Relaxed surfaces of La2CuRh3Ge4 (P-4m2)

Miller indices refer to the conventional cell with roughly a = 4.2 Å, c = 10.5 Å. A slab's termination, or an adsorbate's site, needn't be the most stable one. Unless it was free, the lattice is the bulk crystal's, which may come from another functional.

A (001) slab (2 Cu, 8 Ge, 4 La and 6 Rh atoms), relaxed in r2SCAN with the first 10 atoms held:
20
Lattice="4.2219 0 0 0 4.2219 0 0 0 35.1324" pbc="T T F"
Ge 0 2.111 13.058
Cu 0 0 14.32
Rh 2.111 2.111 14.32
Ge 2.111 0 15.582
La 0 2.111 16.893
Ge 2.111 0 18.239
Rh 0 0 19.53
Rh 2.111 2.111 19.53
Ge 0 2.111 20.82
La 2.111 0 22.166
Ge 2.111 0 7.972
Rh 0 0 9.163
Rh 2.111 2.111 9.188
Ge 0 2.111 10.39
La 2.111 0 11.774
Ge 0 2.111 23.437
Cu 0 0 24.697
Rh 2.111 2.111 24.767
Ge 2.111 0 26.066
La 0 2.111 26.995

A (001) slab (4 Cu, 16 Ge, 8 La and 12 Rh atoms), relaxed in r2SCAN with the first 22 atoms held:
40
Lattice="5.9707 0 0 0 5.9707 0 0 0 36.4781" pbc="T T F"
La 1.493 1.493 12.967
La 4.478 4.478 12.967
Ge 4.478 1.493 14.312
Ge 1.493 4.478 14.312
Rh 0 0 15.603
Rh 2.985 0 15.603
Rh 0 2.985 15.603
Rh 2.985 2.985 15.603
Ge 1.493 1.493 16.893
Ge 4.478 4.478 16.893
La 4.478 1.493 18.239
La 1.493 4.478 18.239
Ge 1.493 1.493 19.55
Ge 4.478 4.478 19.55
Cu 0 0 20.812
Rh 2.985 0 20.812
Rh 0 2.985 20.812
Cu 2.985 2.985 20.812
Ge 4.478 1.493 22.074
Ge 1.493 4.478 22.074
La 1.493 1.493 23.386
La 4.478 4.478 23.386
La 4.478 1.493 8.208
Ge 1.493 1.493 9.112
Ge 4.478 4.478 9.112
Rh 0.004 2.989 10.364
Cu 2.92 3.051 10.416
Cu 0.066 5.905 10.416
Rh 2.982 5.967 10.364
Ge 4.478 1.493 11.604
Ge 1.493 4.478 11.739
Ge 4.478 1.493 24.669
Ge 1.493 4.478 24.795
Rh 3.007 0.022 26.02
Rh 5.95 0.021 26.032
Rh 3.006 2.965 26.032
Rh 5.949 2.963 26.02
Ge 1.493 1.493 27.334
Ge 4.478 4.478 27.334
La 1.493 4.478 28.21

A (103) slab (4 Cu, 16 Ge, 8 La and 12 Rh atoms), relaxed in r2SCAN with the first 20 atoms held:
40
Lattice="4.2219 0 0 0 16.4005 0 0 0 25.0274" pbc="T T F"
Rh 0 3.31 10.502
Rh 2.111 11.51 10.502
Ge 0 0.859 10.847
Ge 2.111 9.078 10.869
La 2.111 14.775 11.148
La 0 6.615 11.197
Ge 2.111 4.129 11.499
Ge 0 12.311 11.477
Rh 2.111 1.679 11.843
Cu 0 9.88 11.843
Rh 0 0.049 13.184
Rh 2.111 8.249 13.184
Ge 0 13.999 13.529
Ge 2.111 5.817 13.551
La 2.111 11.514 13.83
La 0 3.354 13.879
Ge 2.111 0.869 14.181
Ge 0 9.051 14.159
Cu 0 6.619 14.525
Rh 2.111 14.819 14.525
Ge 0 4.143 8.188
Ge 2.111 12.226 8.167
Rh 0 6.541 8.262
Rh 2.111 14.629 8.351
Ge 0 15.787 8.485
La 2.111 1.767 8.556
Ge 2.111 7.481 8.643
La 0 9.934 8.578
Cu 0 13.127 9.146
Rh 2.111 4.918 9.208
Rh 0 13.201 15.836
Rh 2.111 4.849 15.897
Ge 2.111 2.332 16.429
La 2.111 8.094 16.416
Ge 0 10.602 16.351
La 0 16.333 16.499
Rh 2.111 11.552 16.738
Cu 0 3.373 16.798
Ge 0 5.773 16.784
Ge 2.111 13.956 16.847

A (104) slab (5 Cu, 20 Ge, 10 La and 15 Rh atoms), relaxed in r2SCAN with the first 15 atoms held:
50
Lattice="4.2219 0 0 0 19.8431 0 0 0 26.724" pbc="T T F"
Ge 0 7.93 12.219
La 2.111 10.415 12.227
Cu 0 5.471 12.254
Ge 0 12.918 12.264
Rh 0 15.392 12.254
Ge 2.111 1.215 13.397
Rh 2.111 3.674 13.362
Rh 2.111 13.596 13.362
Ge 2.111 16.07 13.352
La 0 18.573 13.389
Ge 0 4.337 14.436
La 2.111 6.822 14.444
Cu 0 1.878 14.47
Ge 0 9.325 14.48
Rh 0 11.799 14.47
Ge 0 0.248 8.026
Rh 0 2.639 8.17
Ge 2.111 3.508 8.685
Ge 2.111 8.258 8.824
Rh 2.111 0.939 9.038
La 0 5.937 8.974
Rh 2.111 10.583 9.47
Ge 0 11.752 9.709
Cu 0 8.995 9.995
Ge 0 16.512 10.047
La 2.111 14.082 10.098
Rh 0 18.942 10.131
La 0 2.366 11.056
Ge 2.111 4.87 11.148
Rh 2.111 7.338 11.078
Ge 2.111 19.608 11.149
Rh 2.111 17.153 11.176
Rh 2.111 10.011 15.498
Rh 2.111 0.14 15.611
Ge 2.111 12.476 15.586
La 0 14.996 15.577
Ge 2.111 17.463 15.677
Cu 0 18.296 16.475
La 2.111 3.193 16.569
Rh 0 8.24 16.649
Ge 0 0.853 16.791
Ge 0 5.62 16.804
Rh 2.111 6.5 17.337
Ge 2.111 8.876 17.732
La 0 11.218 17.735
Rh 2.111 16.059 17.792
Ge 2.111 13.544 18.039
Cu 0 14.542 18.479
Ge 0 16.963 18.615
La 2.111 19.164 18.583

A (102) slab (4 Cu, 16 Ge, 8 La and 12 Rh atoms), relaxed in r2SCAN with the first 13 atoms held:
40
Lattice="4.2219 0 0 0 13.411 0 0 0 28.76" pbc="T T F"
Rh 2.111 0.06 12.74
Rh 2.111 6.765 12.74
La 2.111 10.094 12.72
Ge 0 7.746 13.534
Ge 2.111 4.456 13.586
La 0 2.108 14.4
Cu 0 5.436 14.38
Rh 0 12.142 14.38
Ge 0 9.81 15.207
Ge 2.111 13.145 15.193
Rh 2.111 4.107 16.02
La 2.111 7.436 16
Rh 2.111 10.813 16.02
Rh 0 4.228 8.249
La 0 7.866 8.185
Ge 2.111 5.292 8.357
Ge 0 1.857 8.696
Rh 2.111 2.784 9.526
La 2.111 12.987 9.507
Rh 2.111 9.453 9.745
Ge 0 10.674 9.841
Ge 2.111 7.112 10.337
La 0 4.787 11.017
Cu 0 8.208 11.112
Rh 0 1.419 11.162
Ge 2.111 2.4 11.938
Ge 0 12.476 11.919
Ge 0 5.081 16.838
Ge 2.111 1.77 16.926
Cu 0 2.75 17.56
Rh 0 9.496 17.627
La 0 12.746 17.672
Ge 2.111 10.428 18.467
Ge 0 7.067 18.581
Rh 2.111 8.05 18.868
La 2.111 4.677 19.21
Rh 2.111 1.4 19.372
Ge 0 2.462 20.008
Ge 2.111 12.501 20.177
Cu 0 0.114 20.527
